Relaxed surfaces of Ti2NbSn (Cmcm)

Miller indices refer to the conventional cell with roughly a = 6.2 Å, b = 9.6 Å, c = 4.7 Å. A slab's termination, or an adsorbate's site, needn't be the most stable one. Unless it was free, the lattice is the bulk crystal's, which may come from another functional.

A (110) slab (6 Nb, 6 Sn and 12 Ti atoms), relaxed in PBEsol:
24
Lattice="4.7067 0 0 0 5.7187 0 0 0 28.8399" pbc="T T F"
Sn 3.53 2.924 7.376
Ti 3.53 0.052 7.478
Ti 1.177 1.682 8.414
Nb 1.177 4.72 8.569
Nb 3.53 1.098 9.89
Ti 3.53 4.093 9.959
Sn 1.177 2.785 10.994
Ti 1.177 0.001 11.087
Ti 3.53 2.408 12.574
Sn 3.53 5.329 12.636
Ti 1.177 4.043 13.638
Nb 1.177 1.318 13.729
Nb 3.53 3.445 15.111
Ti 3.53 0.72 15.202
Sn 1.177 5.153 16.204
Ti 1.177 2.355 16.266
Sn 3.53 1.978 17.846
Ti 3.53 4.762 17.753
Ti 1.177 0.67 18.881
Nb 1.177 3.665 18.95
Nb 3.53 0.042 20.271
Ti 3.53 3.081 20.426
Ti 1.177 4.711 21.362
Sn 1.177 1.839 21.464

A (010) slab (6 Nb, 6 Sn and 12 Ti atoms), relaxed in PBEsol:
24
Lattice="4.7067 0 0 0 6.1782 0 0 0 27.427" pbc="T T F"
Sn 1.177 0 7.236
Nb 1.177 3.089 7.726
Ti 3.53 1.541 7.962
Ti 3.53 4.637 7.962
Ti 1.177 1.531 9.882
Ti 1.177 4.647 9.882
Nb 3.53 3.089 10.177
Sn 3.53 0 10.401
Sn 1.177 3.089 12.206
Nb 1.177 0 12.446
Ti 3.53 1.549 12.734
Ti 3.53 4.629 12.734
Ti 1.177 1.549 14.693
Ti 1.177 4.629 14.693
Nb 3.53 0 14.981
Sn 3.53 3.089 15.221
Sn 1.177 0 17.026
Nb 1.177 3.089 17.25
Ti 3.53 1.531 17.545
Ti 3.53 4.647 17.545
Ti 1.177 1.541 19.465
Ti 1.177 4.637 19.465
Nb 3.53 3.089 19.701
Sn 3.53 0 20.191

A (001) slab (6 Nb, 6 Sn and 12 Ti atoms), relaxed in PBEsol:
24
Lattice="5.7187 0 0 -2.3814 5.1993 0 0 0 26.5468" pbc="T T F"
Sn 0.509 3.344 7.122
Nb 4.718 0.643 7.51
Ti 1.702 0.712 7.505
Ti 3.398 3.355 7.505
Ti 0.045 1.839 9.687
Ti 1.684 4.392 9.687
Sn 2.969 1.765 9.796
Nb -1.29 4.499 9.762
Ti 1.66 0.745 12.113
Nb 4.654 0.684 12.11
Sn 0.432 3.393 12.077
Ti 3.351 3.38 12.113
Ti -0.014 1.82 14.433
Nb -1.316 4.516 14.437
Ti 1.677 4.454 14.433
Sn 2.905 1.806 14.47
Nb 4.627 0.701 16.785
Sn 0.368 3.434 16.751
Ti 1.653 0.807 16.859
Ti 3.292 3.361 16.859
Ti -0.061 1.844 19.042
Ti 1.636 4.487 19.042
Nb -1.38 4.557 19.036
Sn 2.828 1.855 19.425

A (130) slab (8 Nb, 8 Sn and 16 Ti atoms), relaxed in PBEsol:
32
Lattice="4.7067 0 0 0 10.4423 0 0 0 26.4843" pbc="T T F"
Ti 3.53 0.757 7.59
Nb 1.177 9.938 8.198
Sn 3.53 3.41 8.786
Sn 1.177 6.974 8.881
Ti 3.53 8.625 8.931
Ti 1.177 1.899 9.19
Nb 3.53 0.59 10.2
Ti 3.53 5.936 10.171
Nb 1.177 4.408 10.596
Ti 1.177 9.512 10.69
Ti 3.53 3.158 11.596
Sn 3.53 8.37 11.791
Ti 1.177 6.737 11.891
Sn 1.177 1.553 11.955
Nb 3.53 5.529 12.885
Ti 3.53 0.39 13.072
Ti 1.177 4.046 13.413
Nb 1.177 9.349 13.599
Sn 3.53 2.883 14.529
Ti 3.53 8.141 14.593
Sn 1.177 6.509 14.693
Ti 1.177 1.278 14.889
Ti 3.53 5.367 15.794
Nb 3.53 0.028 15.888
Nb 1.177 3.846 16.284
Ti 1.177 8.942 16.314
Ti 3.53 2.537 17.294
Ti 1.177 6.253 17.553
Sn 3.53 7.904 17.603
Sn 1.177 1.025 17.699
Nb 3.53 4.94 18.286
Ti 1.177 3.679 18.894
